Relaxed structures: Pnma LaYO3(001) on P63/mmc LaSeF(10-10)

2 cells of LaYO3(001) on 3 of LaSeF(10-10), with [010] along [0001]; the film is strained by +3.8% and −3.5% in the plane and +0.0% along its normal. The learned potential PET-MAD placed the film on the substrate, for up to three pairs of terminations. DFT then relaxed up to 6 Å on each side of the interface, with the rest of the substrate held and the rest of the film rigid, and the same atoms of each slab alone.

The interface (30 F, 58 La, 84 O, 30 Se and 28 Y atoms), relaxed in r2SCAN+rVV10:
230
Lattice="0 8.193 0 -12.6161 0 0 0 0 53.76" pbc="T T F"
F -8.41 2.047 7.138
F -4.205 2.047 7.138
F 0 2.047 7.138
La -10.514 2.048 8.35
La -6.308 2.048 8.35
La -2.103 2.048 8.35
Se -8.41 4.127 9.505
Se -4.205 4.127 9.505
Se 0 4.127 9.505
Se -8.41 8.161 9.506
Se -4.205 8.161 9.506
Se 0 8.161 9.506
F -10.512 2.046 10.708
F -6.306 2.046 10.708
F -2.101 2.046 10.708
La -10.514 6.142 10.7
La -6.309 6.142 10.7
La -2.103 6.142 10.7
La -12.615 2.049 11.917
La -8.409 2.049 11.917
La -4.204 2.049 11.917
F -8.41 6.142 11.941
F -4.204 6.142 11.941
F 0.001 6.142 11.941
Se -10.517 4.101 13.14
Se -6.311 4.101 13.14
Se -2.106 4.101 13.14
Se -10.517 8.185 13.139
Se -6.312 8.185 13.139
Se -2.106 8.185 13.139
F -8.411 2.048 14.354
F -4.205 2.048 14.354
F 0 2.048 14.354
La -8.411 6.145 14.354
La -4.205 6.145 14.354
La 0 6.145 14.354
La -10.513 2.048 15.568
La -6.308 2.048 15.568
La -2.103 2.048 15.568
F -10.513 6.145 15.568
F -6.308 6.145 15.568
F -2.103 6.145 15.568
Se -8.411 0 16.782
Se -4.205 0 16.782
Se 0 0 16.782
Se -8.411 4.096 16.782
Se -4.205 4.096 16.782
Se 0 4.096 16.782
F -10.513 2.048 17.996
F -6.308 2.048 17.996
F -2.103 2.048 17.996
La -10.513 6.145 17.996
La -6.308 6.145 17.996
La -2.103 6.145 17.996
La -8.411 2.048 19.21
La -4.205 2.048 19.21
La 0 2.048 19.21
F -8.411 6.145 19.21
F -4.205 6.145 19.21
F 0 6.145 19.21
Se -6.312 0.026 20.392
Se -2.07 0.012 20.432
Se -6.315 4.067 20.406
Se -2.075 4.085 20.429
Se -10.542 0.003 20.46
Se -10.526 4.085 20.456
F -4.193 2.033 21.64
La -8.497 6.147 21.633
La -4.146 6.144 21.588
F -8.44 1.999 21.651
F -12.598 2.071 21.668
La -12.581 6.152 21.713
F -6.312 6.182 22.623
La -6.31 2.012 22.803
F -2.073 6.139 22.808
La -10.536 2.011 22.924
La -2.078 2.042 22.86
F -10.532 6.136 22.932
Se -8.352 4.055 23.995
Se -4.171 4.085 24.042
Se -4.213 0.011 24.098
Se -8.375 0.042 24.204
Se -0.072 0.091 24.211
Se -0.038 3.963 24.336
La -6.259 6.027 24.914
La -2.146 6.206 25.239
La -10.384 5.875 25.53
F -6.34 4.429 26.667
F -12.612 6.386 26.733
F -6.575 7.274 26.856
O -9.779 4.367 27.115
O -3.004 6.949 27.184
O -9.504 7.105 27.322
O -2.907 3.784 27.489
La -8.34 1.099 27.77
La -2.128 1.577 27.845
O -10.597 1.405 28.038
O -4.393 1.39 28.004
Y -4.982 3.48 28.308
La -7.974 5.453 28.362
Y -4.893 7.505 28.388
Y -11.234 3.438 28.469
La -1.583 5.391 28.54
Y -11.405 7.585 28.499
O -7.308 2.968 29.114
O -5.518 5.5 29.094
O -0.799 2.985 29.248
O -11.856 5.484 29.192
O -7.187 8.054 29.346
O -0.89 8.11 29.291
O -4.178 3.131 30.36
O -10.469 3.152 30.437
O -10.498 7.842 30.442
O -4.153 7.833 30.399
O -8.683 5.476 30.508
O -2.394 5.481 30.61
La -5.549 1.385 31.209
Y -8.358 3.389 31.215
La -11.871 1.415 31.263
Y -2.104 3.391 31.293
Y -8.374 7.556 31.259
Y -2.064 7.574 31.264
La -11.137 5.482 31.433
La -4.873 5.48 31.372
O -7.942 1.385 32.031
O -1.648 1.391 32.039
O -6.431 3.913 32.365
O -0.141 3.911 32.391
O -6.455 7.002 32.404
O -0.149 7.017 32.41
O -9.539 3.946 33.128
O -3.231 3.946 33.128
O -9.539 7.006 33.128
O -3.23 7.006 33.128
O -11.089 1.379 33.429
O -4.78 1.379 33.429
Y -11.502 3.428 34.212
Y -5.194 3.428 34.212
La -8.009 5.476 34.153
La -1.701 5.476 34.153
Y -11.501 7.522 34.212
Y -5.193 7.522 34.212
La -8.689 1.378 34.278
La -2.381 1.378 34.278
O -11.915 5.475 34.996
O -5.607 5.475 34.996
O -7.163 2.914 35.293
O -0.855 2.914 35.293
O -7.158 8.04 35.295
O -0.85 8.04 35.295
O -10.308 2.908 36.06
O -4 2.908 36.06
O -10.308 8.039 36.062
O -4 8.039 36.062
O -8.759 5.476 36.363
O -2.451 5.476 36.363
La -11.837 1.377 37.085
La -5.529 1.377 37.085
Y -8.346 3.428 37.148
Y -2.038 3.428 37.148
Y -8.345 7.524 37.148
Y -2.037 7.524 37.148
La -11.159 5.477 37.206
La -4.851 5.477 37.206
O -7.932 1.379 37.932
O -1.624 1.379 37.932
O -6.38 3.946 38.228
O -0.072 3.946 38.228
O -6.376 7.01 38.227
O -0.068 7.01 38.227
O -9.539 3.946 38.997
O -3.231 3.946 38.997
O -9.539 7.006 38.997
O -3.23 7.006 38.997
O -11.089 1.379 39.298
O -4.78 1.379 39.298
La -8.009 5.476 40.022
La -1.701 5.476 40.022
La -8.689 1.378 40.147
La -2.381 1.378 40.147
Y -11.502 3.428 40.081
Y -5.194 3.428 40.081
Y -11.501 7.522 40.081
Y -5.193 7.522 40.081
O -11.915 5.475 40.865
O -5.607 5.475 40.865
O -7.163 2.914 41.162
O -0.855 2.914 41.162
O -7.158 8.04 41.164
O -0.85 8.04 41.164
O -10.308 2.908 41.929
O -4 2.908 41.929
O -10.308 8.039 41.931
O -4 8.039 41.931
O -8.748 5.476 42.228
O -2.44 5.476 42.228
La -11.857 1.377 42.934
La -5.549 1.377 42.934
Y -8.366 3.447 43.04
Y -2.058 3.447 43.04
Y -8.366 7.504 43.039
Y -2.058 7.504 43.039
La -11.107 5.476 43.09
La -4.799 5.476 43.09
O -7.956 1.378 43.796
O -1.648 1.378 43.796
O -12.583 3.76 43.899
O -6.275 3.76 43.899
O -12.581 7.194 43.901
O -6.273 7.194 43.901
O -9.663 4.001 44.849
O -3.355 4.001 44.849
O -9.663 6.955 44.855
O -3.355 6.955 44.855
O -11.084 1.377 45.576
O -4.776 1.377 45.576
Y -11.791 3.457 45.859
Y -5.483 3.457 45.859
Y -11.789 7.491 45.862
Y -5.481 7.491 45.862
La -8.669 1.376 45.976
La -2.361 1.376 45.976
La -8.252 5.476 46.201
La -1.944 5.476 46.201
O -12.066 5.473 46.495
O -5.758 5.473 46.495
O -7.534 3.222 46.677
O -1.226 3.222 46.677
O -7.532 7.722 46.682
O -1.224 7.722 46.682

The strained slab of Pnma LaYO3(001) alone (28 La, 84 O and 28 Y atoms), relaxed in r2SCAN+rVV10:
140
Lattice="0 8.193 0 -12.6161 0 0 0 0 33.6" pbc="T T F"
O -9.154 3.607 7.27
O -2.846 3.607 7.27
O -9.154 7.298 7.27
O -2.846 7.298 7.27
O -10.976 1.356 7.429
O -4.668 1.356 7.429
La -8.464 1.356 7.831
La -2.156 1.356 7.831
La -8.014 5.452 7.979
La -1.706 5.452 7.979
Y -11.212 3.37 8.068
Y -4.904 3.37 8.068
Y -11.212 7.535 8.068
Y -4.904 7.535 8.068
O -11.894 5.452 8.38
O -5.586 5.452 8.38
O -6.996 2.85 9.118
O -0.688 2.85 9.118
O -6.996 8.055 9.118
O -0.688 8.055 9.118
O -10.373 3.032 10.002
O -4.065 3.032 10.002
O -10.373 7.873 10.003
O -4.065 7.873 10.003
O -8.732 5.452 10.158
O -2.424 5.452 10.158
La -11.877 1.356 10.836
La -5.569 1.356 10.836
Y -8.316 3.395 10.922
Y -2.007 3.395 10.922
Y -8.315 7.51 10.922
Y -2.007 7.51 10.922
La -11.143 5.452 11.009
La -4.835 5.452 11.009
O -7.939 1.356 11.705
O -1.631 1.356 11.705
O -6.393 3.963 12.027
O -0.084 3.963 12.027
O -6.393 6.942 12.028
O -0.085 6.942 12.028
O -9.532 3.923 12.776
O -3.224 3.923 12.776
O -9.531 6.983 12.776
O -3.223 6.983 12.776
O -11.082 1.355 13.077
O -4.774 1.355 13.077
La -8.002 5.453 13.801
La -1.694 5.453 13.801
La -8.682 1.355 13.926
La -2.374 1.355 13.926
Y -11.495 3.405 13.86
Y -5.187 3.405 13.86
Y -11.494 7.499 13.86
Y -5.186 7.499 13.86
O -11.908 5.452 14.644
O -5.6 5.452 14.644
O -7.156 2.89 14.941
O -0.848 2.89 14.941
O -7.151 8.016 14.944
O -0.843 8.016 14.944
O -10.301 2.885 15.709
O -3.993 2.885 15.709
O -10.301 8.016 15.71
O -3.993 8.016 15.71
O -8.752 5.453 16.012
O -2.444 5.453 16.012
La -11.83 1.353 16.733
La -5.522 1.353 16.733
Y -8.339 3.405 16.797
Y -2.031 3.405 16.797
Y -8.338 7.501 16.797
Y -2.03 7.501 16.797
La -11.152 5.454 16.854
La -4.844 5.454 16.854
O -7.925 1.356 17.58
O -1.617 1.356 17.58
O -6.373 3.923 17.877
O -0.065 3.923 17.877
O -6.369 6.987 17.875
O -0.061 6.987 17.875
O -9.532 3.923 18.645
O -3.224 3.923 18.645
O -9.531 6.983 18.646
O -3.223 6.983 18.646
O -11.082 1.355 18.946
O -4.774 1.355 18.946
Y -11.495 3.405 19.729
Y -5.187 3.405 19.729
La -8.002 5.453 19.67
La -1.694 5.453 19.67
Y -11.494 7.499 19.729
Y -5.186 7.499 19.729
La -8.682 1.355 19.795
La -2.374 1.355 19.795
O -11.908 5.452 20.513
O -5.6 5.452 20.513
O -7.156 2.89 20.811
O -0.848 2.89 20.811
O -7.151 8.016 20.813
O -0.843 8.016 20.813
O -10.301 2.885 21.578
O -3.993 2.885 21.578
O -10.301 8.016 21.579
O -3.993 8.016 21.579
O -8.741 5.453 21.876
O -2.433 5.453 21.876
La -11.85 1.354 22.582
La -5.542 1.354 22.582
Y -8.359 3.424 22.688
Y -2.051 3.424 22.688
La -11.1 5.453 22.738
La -4.792 5.453 22.738
Y -8.359 7.481 22.688
Y -2.051 7.481 22.688
O -7.949 1.355 23.444
O -1.641 1.355 23.444
O -12.576 3.736 23.547
O -6.268 3.736 23.547
O -12.574 7.17 23.549
O -6.266 7.17 23.549
O -9.656 3.978 24.497
O -3.348 3.978 24.497
O -9.656 6.931 24.503
O -3.348 6.931 24.503
O -11.077 1.354 25.225
O -4.769 1.354 25.225
Y -11.784 3.434 25.507
Y -5.476 3.434 25.507
Y -11.782 7.468 25.51
Y -5.474 7.468 25.51
La -8.662 1.353 25.624
La -2.354 1.353 25.624
La -8.245 5.453 25.849
La -1.937 5.453 25.849
O -12.059 5.45 26.143
O -5.75 5.45 26.143
O -7.527 3.199 26.326
O -1.219 3.199 26.326
O -7.525 7.699 26.33
O -1.216 7.699 26.33
